Relaxed structures: Ge/Si0.53125Ge0.46875 on Si0.3125Ge0.6875(001)

Each layer is strained to the substrate's lattice, and an alloy is one quasirandom cell.

Bulk Si0.53125Ge0.46875, strained in its (001) plane (15 Ge and 17 Si atoms), relaxed in r2SCAN+rVV10:
32
Lattice="7.8941 0 0 0 7.8941 0 0 0 10.9727" pbc="T T T"
Ge 0.031 0.031 0.708
Ge 0.031 3.916 0.707
Si 3.917 3.976 0.708
Si 3.917 7.865 0.708
Si 2.004 3.947 2.082
Ge 5.889 3.947 2.084
Si 2 7.893 2.088
Ge 5.893 7.893 2.09
Si 2.015 1.977 3.408
Si 1.958 5.916 3.408
Si 5.882 1.977 3.46
Si 5.937 5.916 3.461
Ge 0.015 2 4.767
Si 3.932 1.974 4.801
Si 0.015 5.895 4.768
Ge 3.932 5.92 4.802
Si 0.03 3.975 6.149
Ge 0.031 7.864 6.15
Si 3.917 0.028 6.152
Si 3.918 3.919 6.151
Si 2.003 0.001 7.518
Ge 5.89 0.001 7.52
Si 1.978 3.948 7.496
Ge 5.917 3.947 7.496
Ge 1.954 1.978 8.881
Ge 5.938 1.979 8.94
Ge 2.017 5.917 8.88
Ge 5.879 5.916 8.94
Si 0.016 1.974 10.286
Ge 3.928 1.977 10.337
Ge 0.017 5.921 10.285
Si 3.929 5.917 10.334

A superlattice of the two layers (69 Ge and 27 Si atoms), relaxed in r2SCAN:
96
Lattice="7.8941 0 0 0 7.8941 0 0 0 33.5673" pbc="T T T"
Ge 3.943 0.025 0.705
Ge 3.943 3.922 0.704
Ge 0.006 3.972 0.689
Ge 0.006 7.87 0.689
Ge 1.971 0 2.132
Ge 5.925 0 2.122
Ge 1.971 3.947 2.131
Ge 5.925 3.947 2.121
Ge 1.966 1.974 3.558
Ge 5.929 1.974 3.551
Ge 1.978 5.921 3.558
Ge 5.918 5.921 3.551
Ge 3.949 1.974 4.977
Ge 7.893 1.974 4.99
Ge -0.001 5.921 4.98
Ge 3.949 5.921 4.986
Ge 3.948 0.002 6.412
Ge 0 3.949 6.412
Ge 3.948 3.945 6.412
Ge 0 7.892 6.413
Ge 1.973 0 7.842
Ge 5.921 0 7.841
Ge 1.973 3.947 7.841
Ge 5.921 3.947 7.841
Ge 1.971 1.974 9.272
Ge 5.922 1.974 9.269
Ge 1.972 5.92 9.271
Ge 5.921 5.92 9.269
Ge 3.948 1.973 10.695
Ge 7.892 1.974 10.704
Ge 3.948 5.92 10.695
Ge 7.892 5.92 10.704
Ge 7.89 0 12.134
Ge 3.949 3.947 12.122
Ge 7.89 3.946 12.137
Ge 3.949 7.893 12.121
Ge 1.979 -0.001 13.55
Ge 5.912 -0.001 13.562
Ge 1.98 3.947 13.552
Ge 5.912 3.947 13.565
Ge 1.986 1.971 14.977
Ge 5.904 1.972 14.994
Ge 1.98 5.921 14.977
Ge 5.91 5.921 14.994
Ge 0.006 1.972 16.386
Ge 3.937 1.97 16.446
Ge 0.006 5.92 16.399
Ge 3.937 5.923 16.435
Ge 0.024 0.006 17.819
Ge 0.025 3.94 17.817
Si 3.922 3.952 17.808
Si 3.922 7.888 17.821
Si 2.006 3.946 19.18
Ge 5.886 3.946 19.194
Si 2 7.893 19.19
Ge 5.892 7.893 19.205
Si 2.011 1.977 20.51
Si 1.964 5.915 20.509
Si 5.886 1.977 20.571
Si 5.931 5.915 20.571
Ge 0.017 2.001 21.875
Si 3.931 1.975 21.903
Si 0.016 5.894 21.867
Ge 3.93 5.92 21.913
Si 3.916 0.031 23.256
Si 3.917 3.917 23.256
Si 0.03 3.977 23.252
Ge 0.031 7.862 23.253
Si 2.003 0.001 24.622
Ge 5.89 0.001 24.625
Si 1.978 3.948 24.599
Ge 5.917 3.948 24.601
Ge 1.954 1.979 25.985
Ge 5.939 1.98 26.047
Ge 2.017 5.916 25.984
Ge 5.878 5.915 26.047
Si 0.018 1.975 27.392
Ge 3.927 1.981 27.445
Ge 0.019 5.921 27.392
Si 3.927 5.915 27.443
Ge 0.035 0.032 28.786
Ge 0.035 3.916 28.788
Si 3.914 3.977 28.797
Si 3.914 7.865 28.786
Si 2.002 0 30.17
Ge 5.893 0 30.161
Si 2 3.948 30.175
Ge 5.894 3.948 30.165
Si 2.016 1.973 31.497
Si 5.883 1.973 31.533
Si 1.953 5.922 31.498
Si 5.944 5.922 31.534
Ge 0.009 1.973 32.844
Si 3.942 1.973 32.876
Si 0.009 5.922 32.856
Ge 3.941 5.922 32.865
